Relaxed structures: Pnma ZrGe(010) on Fm-3m Cu(100)

2 cells of ZrGe(010) on 12 of Cu(100), with [100] along [010]; the film is strained by +0.8% and −0.8% in the plane and +0.1% along its normal. The learned potential PET-MAD placed the film on the substrate, for up to three pairs of terminations. DFT then relaxed up to 6 Å on each side of the interface, with the rest of the substrate held and the rest of the film rigid, and the same atoms of each slab alone.

The interface (84 Cu, 24 Ge and 24 Zr atoms), relaxed in r2SCAN+rVV10:
132
Lattice="-5.0479 5.0479 0 -7.5718 -7.5718 0 0 0 35.84" pbc="T T F"
Cu -7.572 -5.049 6.66
Cu -10.096 -2.525 6.66
Cu -7.572 -2.525 6.66
Cu -5.048 -2.525 6.66
Cu -10.096 -0.001 6.66
Cu -7.572 -0.001 6.66
Cu -5.048 -0.001 6.66
Cu -2.524 -0.001 6.66
Cu -7.572 2.523 6.66
Cu -5.048 2.523 6.66
Cu -2.524 2.523 6.66
Cu -5.048 5.047 6.66
Cu -6.311 -6.311 8.378
Cu -8.834 -3.787 8.378
Cu -6.311 -3.787 8.378
Cu -3.787 -3.787 8.378
Cu -8.834 -1.263 8.378
Cu -6.31 -1.263 8.378
Cu -3.787 -1.263 8.378
Cu -1.263 -1.263 8.378
Cu -6.31 1.261 8.378
Cu -3.787 1.261 8.378
Cu -1.263 1.261 8.378
Cu -3.787 3.784 8.378
Cu -7.571 -7.571 10.156
Cu -10.095 -5.047 10.156
Cu -7.571 -5.047 10.156
Cu -5.047 -5.047 10.156
Cu -10.095 -2.523 10.156
Cu -7.571 -2.523 10.156
Cu -5.047 -2.523 10.156
Cu -2.523 -2.523 10.156
Cu -7.571 0.001 10.156
Cu -5.047 0.001 10.156
Cu -2.523 0.001 10.156
Cu -5.047 2.525 10.156
Cu -6.31 -6.31 11.91
Cu -8.834 -3.786 11.91
Cu -6.31 -3.786 11.91
Cu -3.786 -3.786 11.91
Cu -8.834 -1.262 11.91
Cu -6.31 -1.262 11.91
Cu -3.786 -1.262 11.91
Cu -1.262 -1.262 11.91
Cu -6.31 1.262 11.91
Cu -3.786 1.262 11.91
Cu -1.262 1.262 11.91
Cu -3.786 3.786 11.91
Cu -5.07 -0.011 13.648
Cu -2.528 0.025 13.646
Cu -7.55 -7.541 13.658
Cu -10.058 -5.023 13.682
Cu -7.553 -5.019 13.702
Cu -5.07 -2.576 13.709
Cu -10.049 -2.507 13.704
Cu -7.569 -2.539 13.727
Cu -10.085 -0.005 13.726
Cu -7.607 -0.016 13.691
Cu -7.597 2.492 13.679
Cu -5.061 2.537 13.651
Cu -1.268 -1.199 15.35
Cu -11.318 -3.767 15.391
Cu -3.806 -1.286 15.367
Cu -6.31 -1.238 15.432
Cu -6.361 1.248 15.423
Cu -3.824 1.27 15.36
Cu -8.809 -6.248 15.456
Cu -11.349 -1.263 15.458
Cu -8.774 -3.795 15.589
Cu -6.309 -3.835 15.587
Cu -8.798 -1.276 15.571
Cu -8.829 1.183 15.588
Cu -5.082 2.634 17.041
Cu -7.603 -7.52 17.15
Cu -2.595 -0.018 17.062
Cu -5.066 0.089 17.133
Cu -7.475 2.618 17.145
Cu -4.947 -2.48 17.208
Cu -2.671 2.362 17.211
Cu -10.109 -2.685 17.28
Cu -7.408 -2.39 17.285
Cu -10.159 -0.175 17.324
Cu -7.753 -4.827 17.793
Cu -7.72 0.213 17.841
Ge -11.496 -1.431 19.138
Ge -5.976 -1.011 19.147
Ge -9.845 -4.662 19.409
Ge -2.716 -2.597 19.418
Zr -1.444 0.015 19.449
Zr -4.864 1.566 19.432
Zr -5.247 -3.793 19.554
Zr -8.699 -2.115 19.559
Zr -7.803 -4.997 21.308
Zr -7.451 0.389 21.306
Ge -6.164 3.073 21.344
Zr -11.272 -3.323 21.356
Ge -6.72 -2.471 21.393
Zr -4.073 -1.183 21.361
Ge -9.994 -0.685 21.421
Ge -2.91 1.3 21.365
Ge -6.549 -6.439 23.307
Ge -9.782 -4.659 23.285
Zr -5.234 -3.78 23.334
Ge -2.735 -2.67 23.285
Zr -8.664 -2.168 23.335
Ge -6.011 -0.86 23.302
Zr -1.458 -0.018 23.309
Zr -4.865 1.626 23.309
Zr -7.841 -4.968 25.257
Zr -11.267 -3.351 25.257
Ge -6.695 -2.494 25.27
Zr -4.055 -1.182 25.257
Ge -9.955 -0.708 25.27
Zr -7.481 0.435 25.257
Ge -2.909 1.292 25.27
Ge -6.169 3.077 25.27
Ge -6.515 -6.439 27.183
Ge -9.798 -4.676 27.184
Zr -5.224 -3.793 27.232
Ge -2.729 -2.653 27.183
Zr -8.661 -2.179 27.234
Ge -6.012 -0.89 27.184
Zr -1.438 -0.007 27.232
Zr -4.875 1.607 27.234
Zr -7.772 -4.869 28.984
Zr -11.373 -3.42 28.982
Zr -3.986 -1.083 28.984
Zr -7.587 0.366 28.982
Ge -6.565 -2.275 29.271
Ge -10.177 -0.841 29.27
Ge -2.779 1.511 29.271
Ge -6.391 2.945 29.27

The strained slab of Pnma ZrGe(010) alone (24 Ge and 24 Zr atoms), relaxed in r2SCAN+rVV10:
48
Lattice="-5.0479 5.0479 0 -7.5718 -7.5718 0 0 0 23.04" pbc="T T F"
Ge -6.325 -6.281 6.527
Ge -9.937 -4.845 6.526
Ge -2.539 -2.495 6.527
Ge -6.151 -1.059 6.526
Zr -5.117 -3.71 6.818
Zr -8.723 -2.267 6.818
Zr -1.331 0.076 6.818
Zr -4.937 1.518 6.818
Zr -7.825 -4.949 8.538
Zr -11.269 -3.345 8.538
Zr -4.039 -1.163 8.538
Zr -7.483 0.441 8.538
Ge -6.693 -2.461 8.615
Ge -9.971 -0.691 8.616
Ge -2.907 1.325 8.615
Ge -6.185 3.095 8.616
Ge -6.525 -6.422 10.522
Ge -9.797 -4.645 10.521
Zr -5.218 -3.775 10.543
Ge -2.74 -2.636 10.522
Zr -8.658 -2.168 10.543
Ge -6.011 -0.86 10.521
Zr -1.432 0.011 10.543
Zr -4.872 1.618 10.543
Zr -7.843 -4.947 12.478
Zr -11.269 -3.33 12.478
Ge -6.697 -2.473 12.491
Zr -4.057 -1.161 12.478
Ge -9.957 -0.688 12.491
Zr -7.483 0.456 12.478
Ge -2.911 1.313 12.491
Ge -6.171 3.098 12.491
Ge -6.516 -6.418 14.404
Ge -9.8 -4.655 14.405
Ge -2.73 -2.632 14.404
Ge -6.014 -0.869 14.405
Zr -5.226 -3.772 14.453
Zr -8.663 -2.158 14.455
Zr -1.44 0.014 14.453
Zr -4.877 1.628 14.455
Zr -7.774 -4.848 16.205
Zr -11.374 -3.399 16.203
Zr -3.988 -1.062 16.205
Zr -7.588 0.387 16.203
Ge -6.567 -2.254 16.492
Ge -10.179 -0.82 16.491
Ge -2.781 1.532 16.492
Ge -6.393 2.966 16.491

The interface (84 Cu, 24 Ge and 24 Zr atoms), relaxed in r2SCAN+rVV10:
132
Lattice="-5.0479 5.0479 0 -7.5718 -7.5718 0 0 0 38.4" pbc="T T F"
Cu -7.572 -5.049 7.439
Cu -10.096 -2.525 7.439
Cu -7.572 -2.525 7.439
Cu -5.048 -2.525 7.439
Cu -10.096 -0.001 7.439
Cu -7.572 -0.001 7.439
Cu -5.048 -0.001 7.439
Cu -2.524 -0.001 7.439
Cu -7.572 2.523 7.439
Cu -5.048 2.523 7.439
Cu -2.524 2.523 7.439
Cu -5.048 5.047 7.439
Cu -6.311 -6.311 9.157
Cu -8.834 -3.787 9.157
Cu -6.311 -3.787 9.157
Cu -3.787 -3.787 9.157
Cu -8.834 -1.263 9.157
Cu -6.31 -1.263 9.157
Cu -3.787 -1.263 9.157
Cu -1.263 -1.263 9.157
Cu -6.31 1.261 9.157
Cu -3.787 1.261 9.157
Cu -1.263 1.261 9.157
Cu -3.787 3.784 9.157
Cu -7.571 -7.571 10.935
Cu -10.095 -5.047 10.935
Cu -7.571 -5.047 10.935
Cu -5.047 -5.047 10.935
Cu -10.095 -2.523 10.935
Cu -7.571 -2.523 10.935
Cu -5.047 -2.523 10.935
Cu -2.523 -2.523 10.935
Cu -7.571 0.001 10.935
Cu -5.047 0.001 10.935
Cu -2.523 0.001 10.935
Cu -5.047 2.525 10.935
Cu -6.31 -6.31 12.689
Cu -8.834 -3.786 12.689
Cu -6.31 -3.786 12.689
Cu -3.786 -3.786 12.689
Cu -8.834 -1.262 12.689
Cu -6.31 -1.262 12.689
Cu -3.786 -1.262 12.689
Cu -1.262 -1.262 12.689
Cu -6.31 1.262 12.689
Cu -3.786 1.262 12.689
Cu -1.262 1.262 12.689
Cu -3.786 3.786 12.689
Cu -7.617 -0.012 14.428
Cu -5.108 0.068 14.412
Cu -7.52 2.466 14.407
Cu -5.055 2.605 14.439
Cu -7.553 -7.539 14.496
Cu -10.061 -5.017 14.523
Cu -10.085 -2.566 14.454
Cu -7.573 -2.613 14.484
Cu -5.108 -2.639 14.486
Cu -10.111 -0.027 14.483
Cu -2.429 0.09 14.452
Cu -7.576 -5.07 14.553
Cu -3.752 -1.268 15.788
Cu -6.393 -1.178 16.14
Cu -3.917 1.378 16.14
Cu -8.804 -1.394 16.171
Cu -11.269 -1.315 16.24
Cu -11.376 -3.747 16.31
Cu -6.343 1.355 16.258
Cu -6.257 3.825 16.345
Cu -8.809 -3.846 16.425
Cu -8.728 1.094 16.362
Cu -8.788 -6.332 16.508
Cu -6.331 -3.894 16.493
Cu -4.85 -2.288 17.502
Cu -3.082 -0.136 17.618
Cu -9.694 -0.388 18.078
Cu -2.89 2.362 18.119
Cu -5.704 0.035 18.167
Cu -10.089 -2.762 18.267
Cu -7.566 -1.948 18.26
Cu -7.164 2.668 18.31
Cu -6.91 -6.254 18.475
Cu -4.809 3.815 18.606
Ge -8.309 -4.418 19.041
Cu -7.794 0.546 19.219
Ge -4.118 -1.191 19.456
Zr -5.647 -3.532 19.563
Zr -1.667 0.437 19.583
Cu -5.47 1.727 19.959
Ge -9.185 -0.072 21.126
Zr -10.19 -4.524 21.211
Ge -7.701 -3.135 21.229
Ge -5.386 3.834 21.183
Zr -6.778 -6.056 21.279
Zr -6.347 -0.741 21.256
Ge -3.753 0.565 21.325
Zr -2.854 -2.417 21.397
Ge -8.231 -4.804 23.21
Zr -5.559 -3.558 23.192
Ge -11.462 -3.042 23.176
Zr -9.001 -1.904 23.241
Ge -4.423 -1.066 23.225
Zr -1.738 0.246 23.234
Ge -7.691 0.676 23.23
Zr -5.206 1.888 23.236
Zr -6.724 -6.149 25.165
Zr -10.136 -4.513 25.168
Ge -7.506 -3.198 25.165
Zr -2.938 -2.363 25.165
Zr -6.351 -0.728 25.168
Ge -9.299 0.062 25.164
Ge -3.72 0.588 25.165
Ge -5.513 3.848 25.164
Ge -8.18 -4.805 27.106
Zr -5.556 -3.501 27.106
Ge -11.467 -3.067 27.082
Zr -8.962 -1.914 27.149
Ge -4.394 -1.019 27.106
Zr -1.77 0.285 27.106
Ge -7.681 0.719 27.082
Zr -5.176 1.872 27.149
Zr -10.185 -4.571 28.928
Zr -6.399 -0.785 28.928
Zr -6.684 -6.168 28.964
Zr -2.899 -2.382 28.964
Ge -7.464 -3.382 29.229
Ge -9.388 0.263 29.189
Ge -3.678 0.404 29.229
Ge -5.602 4.048 29.189
Zr -9.089 -1.887 30.696
Zr -5.303 1.899 30.696
Ge -11.462 -3.244 31.031
Ge -7.676 0.541 31.031

The strained slab of Pnma ZrGe(010) alone (24 Ge and 24 Zr atoms), relaxed in r2SCAN+rVV10:
48
Lattice="-5.0479 5.0479 0 -7.5718 -7.5718 0 0 0 25.6" pbc="T T F"
Ge -8.011 -4.872 6.917
Ge -4.225 -1.086 6.917
Zr -5.559 -3.468 7.212
Zr -1.774 0.317 7.212
Ge -9.17 -0.019 8.745
Ge -5.384 3.767 8.745
Ge -7.699 -3.174 8.761
Ge -3.913 0.612 8.761
Zr -6.715 -6.126 9.011
Zr -10.123 -4.619 8.962
Zr -2.929 -2.34 9.011
Zr -6.337 -0.833 8.962
Zr -5.548 -3.571 10.834
Ge -11.473 -3.094 10.826
Zr -8.979 -1.928 10.834
Zr -1.762 0.215 10.834
Ge -7.687 0.691 10.826
Zr -5.193 1.858 10.834
Ge -8.193 -4.84 10.878
Ge -4.407 -1.055 10.878
Zr -6.731 -6.179 12.797
Zr -10.144 -4.543 12.8
Ge -7.513 -3.228 12.797
Zr -2.945 -2.393 12.797
Zr -6.358 -0.757 12.8
Ge -9.306 0.032 12.797
Ge -3.727 0.558 12.797
Ge -5.52 3.818 12.797
Ge -8.187 -4.835 14.739
Zr -5.563 -3.531 14.739
Ge -11.475 -3.097 14.714
Ge -4.402 -1.049 14.739
Zr -1.778 0.255 14.739
Ge -7.689 0.689 14.714
Zr -8.969 -1.944 14.781
Zr -5.183 1.842 14.781
Zr -6.692 -6.198 16.596
Zr -10.192 -4.601 16.56
Zr -2.906 -2.412 16.596
Zr -6.406 -0.815 16.56
Ge -9.395 0.233 16.822
Ge -5.609 4.019 16.822
Ge -7.471 -3.412 16.862
Ge -3.685 0.374 16.862
Zr -9.096 -1.917 18.329
Zr -5.31 1.869 18.329
Ge -11.469 -3.274 18.664
Ge -7.683 0.511 18.664
